Relaxed structures from a DFT study of a free-standing 0.49 nm thick (100) film of PtAl (P213); 4 atomic layers, both faces Al/Pt-terminated and cut 0.92 Å above the next Al/Pt layer

They can include metastable forms, forms that only their symmetry keeps from distorting, and reference structures, such as a clean host or a free molecule. Many lattices were held, and may come from another functional.

A film (4 Al and 4 Pt atoms), relaxed in PBEsol:
8
Lattice="4.8774 0 0 0 4.8774 0 0 0 18.4" pbc="T T F"
Al 1.671 3.186 7.644
Pt 0.78 0.807 7.714
Al 3.192 0.794 8.307
Pt 4.111 3.265 8.35
Al 0.754 1.645 10.093
Pt 1.673 4.051 10.05
Pt 3.219 1.632 10.686
Al 4.109 4.13 10.756

A film (4 Al and 4 Pt atoms), relaxed in r2SCAN:
8
Lattice="4.8774 0 0 0 4.8774 0 0 0 18.4" pbc="T T F"
Pt 0.791 0.842 7.692
Al 1.674 3.216 7.66
Al 3.188 0.811 8.322
Pt 4.102 3.291 8.317
Al 0.75 1.628 10.078
Pt 1.663 4.025 10.083
Pt 3.229 1.597 10.708
Al 4.112 4.1 10.74
